Relaxed structures: I41/amd YSi2(001) on P-4m2 AlInAs2(100) [zincblende (110)]

3 cells of YSi2(001) on 2 of AlInAs2(100), with [010] along [010]; the film is strained by +4.7% and −0.5% in the plane and −3.1% along its normal. The learned potential PET-MAD placed the film on the substrate, for up to three pairs of terminations. DFT then relaxed up to 6 Å on each side of the interface, with the rest of the substrate held and the rest of the film rigid, and the same atoms of each slab alone.

The interface (12 Al, 24 As, 12 In, 24 Si and 12 Y atoms), relaxed in r2SCAN+rVV10:
84
Lattice="4.1398 0 0 0 11.7964 0 0 0 51.2" pbc="T T F"
As 2.068 4.077 6.784
As 2.068 9.975 6.784
In 4.138 5.458 7.438
In 4.138 11.357 7.438
As 0.001 1.599 9.03
Al 2.072 2.947 8.965
As 0.001 7.498 9.03
Al 2.072 8.846 8.965
As 2.074 4.267 11.087
In 0.004 5.884 11.126
As 2.074 10.165 11.087
In 0.004 11.782 11.126
As 0 1.601 13.171
Al 2.07 2.949 13.171
As 0 7.499 13.171
Al 2.07 8.847 13.171
In 0 0 15.241
As 2.07 4.297 15.241
In 0 5.898 15.241
As 2.07 10.195 15.241
As 0 1.601 17.311
Al 2.07 2.949 17.311
As 0 7.499 17.311
Al 2.07 8.847 17.311
In 0 0 19.381
As 2.07 4.297 19.381
In 0 5.898 19.381
As 2.07 10.195 19.381
As 0 1.601 21.451
Al 2.07 2.949 21.451
As 0 7.499 21.451
Al 2.07 8.847 21.451
In 0 0 23.52
As 2.07 4.297 23.52
In 0 5.898 23.52
As 2.07 10.195 23.52
As 4.138 1.606 25.606
Al 2.068 2.951 25.555
As 4.138 7.447 25.646
Al 2.068 8.803 25.564
As 2.066 10.247 27.54
As 2.066 4.279 27.628
In 4.136 0.005 27.689
In 4.136 5.876 27.781
Al 2.066 2.66 29.476
Al 2.064 8.962 29.602
As 4.134 7.643 29.774
As 4.135 1.365 29.902
Si 2.057 4.119 31.404
Si 2.059 10.504 31.637
Si 2.058 6.384 31.824
Y 4.128 8.357 32.714
Y 4.129 0.511 32.786
Y 4.128 4.626 33.246
Si 2.058 2.595 33.313
Si 2.059 10.347 33.923
Si 2.058 6.39 34.139
Si 2.059 0.621 35.114
Si 2.058 4.239 35.203
Si 2.059 8.404 35.2
Y 4.129 10.315 36.326
Y 4.128 2.369 36.351
Y 4.129 6.345 36.417
Si 2.059 0.441 37.479
Si 2.059 4.373 37.479
Si 2.059 8.306 37.479
Si 4.129 0.443 38.594
Si 4.129 4.375 38.594
Si 4.129 8.307 38.594
Y 2.054 2.407 39.756
Y 2.054 6.339 39.756
Y 2.054 10.271 39.756
Si 4.126 0.439 40.887
Si 4.126 4.371 40.887
Si 4.126 8.304 40.887
Si 4.132 2.406 42.141
Si 4.132 6.339 42.141
Si 4.132 10.271 42.141
Y 2.061 0.442 43.304
Y 2.061 4.374 43.304
Y 2.061 8.306 43.304
Si 4.129 2.404 44.417
Si 4.129 6.336 44.417
Si 4.129 10.268 44.417

The strained slab of I41/amd YSi2(001) alone (24 Si and 12 Y atoms), relaxed in r2SCAN+rVV10:
36
Lattice="4.1398 0 0 0 11.7964 0 0 0 25.92" pbc="T T F"
Si 2.052 2.422 6.624
Si 2.052 6.355 6.624
Si 2.052 10.287 6.624
Y 4.122 0.456 7.741
Y 4.122 4.388 7.741
Y 4.122 8.32 7.741
Si 2.05 2.422 8.879
Si 2.05 6.354 8.879
Si 2.05 10.287 8.879
Si 2.055 0.456 10.126
Si 2.055 4.388 10.126
Si 2.055 8.32 10.126
Y 4.124 2.422 11.291
Y 4.124 6.354 11.291
Y 4.124 10.287 11.291
Si 2.054 0.456 12.399
Si 2.054 4.388 12.399
Si 2.054 8.32 12.399
Si 4.125 0.457 13.514
Si 4.125 4.389 13.514
Si 4.125 8.321 13.514
Y 2.05 2.421 14.677
Y 2.05 6.353 14.677
Y 2.05 10.285 14.677
Si 4.121 0.454 15.807
Si 4.121 4.386 15.807
Si 4.121 8.318 15.807
Si 4.127 2.421 17.062
Si 4.127 6.353 17.062
Si 4.127 10.285 17.062
Y 2.056 0.456 18.225
Y 2.056 4.388 18.225
Y 2.056 8.32 18.225
Si 4.124 2.418 19.337
Si 4.124 6.35 19.337
Si 4.124 10.283 19.337

The interface (12 Al, 24 As, 12 In, 24 Si and 12 Y atoms), relaxed in r2SCAN+rVV10:
84
Lattice="4.1398 0 0 0 11.7964 0 0 0 51.2" pbc="T T F"
As 4.136 1.471 6.689
As 4.136 7.369 6.689
Al 2.066 2.555 7.432
Al 2.066 8.454 7.432
In 0.002 0.035 8.921
In 0.002 5.933 8.921
As 2.07 4.321 9.099
As 2.07 10.22 9.099
As 0 1.577 11.086
Al 2.07 2.933 11.141
As 0 7.475 11.086
Al 2.07 8.831 11.141
In 0 0 13.184
As 2.07 4.297 13.184
In 0 5.898 13.184
As 2.07 10.195 13.184
As 0 1.601 15.254
Al 2.07 2.949 15.254
As 0 7.499 15.254
Al 2.07 8.847 15.254
In 0 0 17.324
As 2.07 4.297 17.324
In 0 5.898 17.324
As 2.07 10.195 17.324
As 0 1.601 19.394
Al 2.07 2.949 19.394
As 0 7.499 19.394
Al 2.07 8.847 19.394
In 0 0 21.464
As 2.07 4.297 21.464
In 0 5.898 21.464
As 2.07 10.195 21.464
As 0 1.601 23.534
Al 2.07 2.949 23.534
As 0 7.499 23.534
Al 2.07 8.847 23.534
In 0.013 0.011 25.589
As 2.051 4.294 25.603
In 4.121 5.886 25.6
As 2.084 10.214 25.606
As 4.138 7.563 27.607
As 4.126 1.603 27.675
Al 2.054 2.947 27.672
Al 2.05 8.89 27.7
In 4.09 11.546 29.533
As 2.22 4.41 29.694
In 0.119 6.068 29.717
As 1.982 9.975 29.878
Si 3.326 1.208 31.493
Si 3.345 3.521 31.768
Si 3.421 7.515 31.832
Y 1.454 9.396 32.886
Y 1.383 5.458 32.972
Y 1.368 1.742 33.331
Si 3.447 11.517 33.421
Si 3.54 7.453 34.118
Si 3.441 3.507 34.171
Si 3.467 1.387 35.33
Si 3.469 5.467 35.347
Si 3.501 9.536 35.259
Y 1.436 7.4 36.484
Y 1.425 11.272 36.507
Y 1.42 3.427 36.553
Si 3.5 1.46 37.628
Si 3.5 5.392 37.628
Si 3.5 9.324 37.628
Si 1.431 1.461 38.743
Si 1.431 5.394 38.743
Si 1.431 9.326 38.743
Y 3.495 3.425 39.905
Y 3.495 7.357 39.905
Y 3.495 11.29 39.905
Si 1.427 1.458 41.036
Si 1.427 5.39 41.036
Si 1.427 9.322 41.036
Si 1.433 3.425 42.29
Si 1.433 7.357 42.29
Si 1.433 11.289 42.29
Y 3.502 1.46 43.453
Y 3.502 5.393 43.453
Y 3.502 9.325 43.453
Si 1.43 3.423 44.566
Si 1.43 7.355 44.566
Si 1.43 11.287 44.566
